Relaxed point defects in MgSiAsP (I212121)

Each is one defect in a periodic cell, named by the atoms that it adds and removes. Nearby atoms may have rearranged, and its site needn't be the most stable one. Unless it was free, the lattice is the bulk crystal's, which may come from another functional.

One interstitial Pd atom (As12Mg12P12PdSi12, charge +2), relaxed in r2SCAN:
49
Lattice="-2.8903 -8.7807 -5.218 2.8903 -8.7807 5.218 -11.5612 0 0" pbc="T T T"
Si -11.577 -10.326 -3.988
Mg -8.645 -7.308 -3.975
Mg -2.869 -7.344 -4.025
Si -5.728 -10.189 -3.946
As -12.811 -8.843 -2.652
As -10.348 -11.811 -2.588
As -4.525 -11.72 -2.648
As -7.025 -8.755 -2.587
As -10.321 -5.864 -2.644
As -4.519 -5.854 -2.608
Si -11.717 -13.209 -1.266
Si -5.771 -13.154 -1.282
Mg -8.67 -10.261 -1.262
Si -11.597 -7.334 -1.325
Mg -2.829 -4.385 -1.305
Mg -2.899 -10.279 -1.246
Si -5.732 -7.339 -1.219
Mg -8.681 -4.411 -1.205
P -10.106 -14.388 -0.155
P -7.206 -11.951 -0.052
P -10.153 -8.537 -0.095
P -1.468 -6.146 -0.066
P -10.133 -2.672 -0.058
P -4.188 -2.586 -0.098
P -4.363 -14.361 0.001
P -1.493 -11.981 0.037
P -4.316 -8.554 0.008
P -1.426 -0.24 -0.021
P -7.221 -6.136 0.127
P -7.111 -0.396 0.116
Mg -0.065 -4.382 1.118
Mg -5.555 -4.197 1.131
Si -8.621 -13.156 1.184
Mg -5.761 -10.265 1.223
Mg -0.03 -10.222 1.173
Si -8.802 -7.334 1.238
Si -2.881 -7.337 1.224
Si -2.925 -13.187 1.277
As -9.907 -11.669 2.499
As -4.159 -11.733 2.643
As -1.645 -8.775 2.592
As -7.44 -8.74 2.563
As -10.09 -5.871 2.57
Pd -6.911 -5.873 2.597
As -4.142 -5.893 2.621
Si -2.855 -10.27 3.917
Si -8.683 -10.233 3.942
Mg -0.061 -7.342 4.037
Mg -5.591 -7.564 4.102

One interstitial Pd atom (As12Mg12P12PdSi12, charge +4), relaxed in r2SCAN:
49
Lattice="-2.8903 -8.7807 -5.218 2.8903 -8.7807 5.218 -11.5612 0 0" pbc="T T T"
Si -11.532 -10.373 -3.989
Si -5.75 -10.187 -3.978
Mg -2.879 -7.361 -3.95
Mg -8.628 -7.277 -4.016
As -4.594 -11.77 -2.708
As -12.759 -8.889 -2.631
As -7.034 -8.741 -2.617
As -10.317 -5.876 -2.637
As -4.525 -5.813 -2.619
As -10.291 -11.84 -2.54
Si -5.826 -13.164 -1.297
Mg -2.936 -10.328 -1.342
Si -11.584 -7.344 -1.312
Si -5.722 -7.334 -1.275
Mg -2.803 -4.356 -1.325
Si -11.69 -13.122 -1.161
Mg -8.614 -10.251 -1.244
Mg -8.692 -4.42 -1.208
P -10.114 -14.354 -0.083
P -4.336 -14.374 -0.075
P -10.155 -8.556 -0.071
P -4.313 -8.583 -0.091
P -1.476 -6.134 -0.055
P -4.204 -2.59 -0.122
P -7.192 -11.944 -0.022
P -10.117 -2.685 -0.035
P -1.413 -0.229 0.001
P -1.537 -11.917 0.061
P -7.197 -6.147 0.091
P -7.071 -0.434 0.15
Mg -5.522 -4.28 1.045
Si -2.936 -7.367 1.148
Mg -0.033 -4.396 1.139
Si -8.6 -13.138 1.225
Mg -5.725 -10.255 1.201
Mg -0.047 -10.188 1.216
Si -8.741 -7.379 1.208
Si -2.954 -13.182 1.258
As -9.865 -11.606 2.511
As -4.186 -11.745 2.627
As -7.393 -8.747 2.573
As -1.714 -8.696 2.618
As -9.937 -5.853 2.573
Pd -6.938 -5.836 2.622
As -4.238 -6.054 2.748
Si -2.882 -10.295 3.887
Si -8.658 -10.22 3.994
Mg 0.021 -7.336 4.008
Mg -5.718 -7.609 4.321

One interstitial Pd atom (As12Mg12P12PdSi12, charge +1, atomic moments summing to 0.7 μB), relaxed in r2SCAN:
49
Lattice="-2.8903 -8.7807 -5.218 2.8903 -8.7807 5.218 -11.5612 0 0" pbc="T T T"
Si -11.584 -10.286 -3.972
Si -5.739 -10.206 -3.959
Mg -8.646 -7.308 -3.978
Mg -2.879 -7.325 -4.04
As -10.342 -11.75 -2.613
As -4.527 -11.716 -2.638
As -12.825 -8.797 -2.648
As -7.029 -8.776 -2.599
As -10.315 -5.862 -2.637
As -4.534 -5.867 -2.624
Si -11.651 -13.198 -1.288
Si -5.782 -13.163 -1.283
Si -11.58 -7.33 -1.302
Mg -2.849 -4.416 -1.3
Mg -8.683 -10.258 -1.25
Mg -2.893 -10.265 -1.245
Si -5.759 -7.337 -1.238
Mg -8.677 -4.411 -1.206
P -10.1 -14.391 -0.116
P -10.136 -8.528 -0.056
P -4.206 -2.606 -0.107
P -4.354 -14.362 -0.008
P -7.216 -11.963 -0.041
P -1.473 -11.98 0.013
P -4.326 -8.54 -0.002
P -1.459 -6.138 -0.047
P -10.128 -2.674 -0.034
P -1.422 -0.26 -0.022
P -7.218 -6.129 0.081
P -7.123 -0.37 0.096
Mg -5.623 -4.2 1.106
Si -8.64 -13.171 1.194
Mg -5.775 -10.263 1.214
Mg -0.015 -10.239 1.184
Si -2.889 -7.327 1.228
Mg -0.046 -4.389 1.153
Si -2.911 -13.179 1.259
Si -8.739 -7.335 1.267
As -9.924 -11.715 2.527
As -4.154 -11.729 2.626
As -7.434 -8.794 2.593
As -1.645 -8.777 2.583
As -10.045 -5.874 2.586
Pd -6.896 -5.873 2.599
As -4.157 -5.871 2.598
Si -8.689 -10.27 3.933
Si -2.862 -10.264 3.916
Mg -0.045 -7.35 4.027
Mg -5.626 -7.545 4.092

One interstitial Pd atom (As12Mg12P12PdSi12, charge +3, atomic moments summing to 0.6 μB), relaxed in r2SCAN:
49
Lattice="-2.8903 -8.7807 -5.218 2.8903 -8.7807 5.218 -11.5612 0 0" pbc="T T T"
Si -11.557 -10.339 -3.99
Si -5.735 -10.189 -3.96
Mg -2.876 -7.351 -3.994
Mg -8.636 -7.295 -3.995
As -4.56 -11.753 -2.677
As -10.327 -11.808 -2.56
As -12.787 -8.858 -2.642
As -7.021 -8.743 -2.602
As -10.315 -5.87 -2.635
As -4.517 -5.833 -2.617
Si -5.804 -13.155 -1.282
Mg -2.916 -10.304 -1.299
Mg -8.636 -10.247 -1.257
Si -11.592 -7.337 -1.314
Mg -2.817 -4.379 -1.301
Si -11.697 -13.162 -1.209
Si -5.716 -7.336 -1.246
Mg -8.682 -4.414 -1.2
P -10.103 -14.37 -0.118
P -10.153 -8.551 -0.085
P -4.192 -2.59 -0.106
P -4.351 -14.37 -0.042
P -1.516 -11.951 0.046
P -7.204 -11.945 -0.034
P -4.31 -8.574 -0.042
P -1.471 -6.144 -0.044
P -10.126 -2.682 -0.039
P -1.415 -0.241 -0.011
P -7.2 -6.144 0.112
P -7.092 -0.41 0.13
Mg -0.039 -4.396 1.138
Mg -5.535 -4.216 1.12
Si -8.61 -13.147 1.211
Mg -5.734 -10.269 1.209
Mg -0.034 -10.213 1.194
Si -8.76 -7.373 1.214
Si -2.913 -7.361 1.197
Si -2.939 -13.187 1.266
As -9.894 -11.651 2.513
As -4.166 -11.742 2.639
As -7.415 -8.765 2.563
As -1.671 -8.748 2.603
As -9.99 -5.873 2.574
Pd -6.924 -5.855 2.607
As -4.201 -5.972 2.686
Si -2.864 -10.283 3.907
Si -8.671 -10.238 3.964
Mg -0.018 -7.344 4.022
Mg -5.668 -7.595 4.209

One interstitial Pd atom (As32Mg32P32PdSi32), relaxed in r2SCAN:
129
Lattice="-11.5612 0 10.436 11.5612 0 10.436 0 11.7076 10.436" pbc="T T T"
As 1.643 0.007 2.599
Si 2.892 1.472 3.945
Si -2.884 1.491 3.961
Mg -0.002 4.396 3.985
P -1.447 0.285 5.212
P 4.337 0.282 5.208
P 1.441 2.664 5.208
Si -0.005 1.471 6.476
As -4.534 0.005 7.811
As 1.242 0.003 7.817
As 7.035 0.025 7.79
As -1.255 2.939 7.82
As 4.54 2.967 7.786
As 1.25 5.861 7.818
Mg 2.817 1.596 9.123
Mg -2.837 7.229 9.129
Mg -8.672 1.464 9.196
Mg -2.896 1.471 9.197
Mg 8.677 1.458 9.208
Si -5.786 4.39 9.164
Si -0.004 4.404 9.169
Si 5.786 4.401 9.164
Mg 2.898 7.325 9.195
P -4.333 3.202 10.421
P 1.426 3.219 10.445
P 7.212 3.179 10.421
P -1.436 5.591 10.44
P 4.334 5.595 10.422
P 1.459 9.052 10.42
Mg 5.727 1.432 11.591
Mg -5.777 1.474 11.651
Mg -0.013 1.47 11.651
Si -2.899 4.402 11.691
Si 2.898 4.397 11.694
Mg 0.015 7.325 11.651
Si -2.793 10.234 11.673
As -4.144 0.01 13.039
As 7.487 0.008 13.001
As -7.422 2.937 13.029
As -1.644 2.938 13.035
As 4.146 2.914 13.025
As 9.92 2.939 13.03
As -4.146 5.879 13.028
As 1.646 5.861 13.038
As 7.418 5.854 13.03
As 4.146 8.788 13.038
As 1.598 0.013 13.06
As -1.588 8.781 13.068
Si -2.891 1.475 14.386
Si 2.884 1.469 14.38
Mg -5.778 4.405 14.403
Mg -0.001 4.4 14.419
Mg 5.773 4.388 14.406
Si -8.68 7.307 14.398
Si -2.884 7.325 14.38
Si 2.895 7.325 14.387
Si 8.665 7.321 14.38
Mg -5.782 10.248 14.413
Mg 0.02 10.264 14.449
Mg 5.78 10.254 14.427
P -1.449 0.272 15.644
P 4.345 0.274 15.627
P -4.336 2.684 15.632
P 1.443 2.672 15.64
P 7.216 2.671 15.639
P -7.216 6.125 15.638
P -1.444 6.127 15.645
P 4.336 6.113 15.634
P 10.115 6.129 15.641
P -4.344 8.522 15.628
P 7.22 8.513 15.642
P 1.457 8.522 15.656
Mg -8.678 4.411 16.846
Mg -2.905 10.256 16.844
Si -5.779 1.486 16.891
Si 0.002 1.467 16.899
Si 5.777 1.469 16.903
Mg -2.885 4.396 16.873
Mg 2.886 4.397 16.87
Mg 8.674 4.387 16.851
Si -5.777 7.326 16.904
Si 0 7.327 16.905
Si 5.778 7.308 16.896
Mg 2.899 10.259 16.88
As 1.27 0 18.224
As 7.021 5.831 18.227
As -7.029 8.792 18.245
As -1.272 8.794 18.226
As 4.529 8.771 18.232
As 10.316 8.797 18.248
As -1.247 2.925 18.253
As 4.523 2.928 18.251
As -4.524 5.865 18.253
As 1.246 5.862 18.254
Si 5.775 10.26 19.539
Si -0.001 4.393 19.6
Mg -2.889 7.33 19.634
Mg 2.882 7.331 19.643
Si -0.026 10.243 19.59
Si -11.534 10.258 19.59
Si -5.78 10.251 19.601
P 7.402 9.03 20.738
P 4.132 11.486 20.701
P 1.458 3.203 20.852
P -1.46 5.585 20.852
P 4.346 5.61 20.858
P 1.386 9.027 20.854
P -4.338 9.051 20.861
P -1.457 11.448 20.857
P -7.223 11.452 20.862
P 10.174 11.472 20.855
Pd 5.763 10.292 21.933
Mg 5.827 7.363 22.036
Mg 0.025 1.49 22.094
Si -2.904 4.385 22.113
Si 2.899 4.405 22.114
Mg -5.782 7.322 22.087
Mg -0.026 7.302 22.094
Si -8.664 10.251 22.124
Si -2.899 10.252 22.124
Si 2.803 10.267 22.096
As 4.078 8.783 23.433
As 1.641 5.854 23.469
As -1.647 8.785 23.468
Mg -0.015 10.239 24.871
P 1.442 8.512 26.083
Si -0.002 7.324 27.343
Mg -2.898 10.249 27.299
Mg 2.904 10.247 27.278
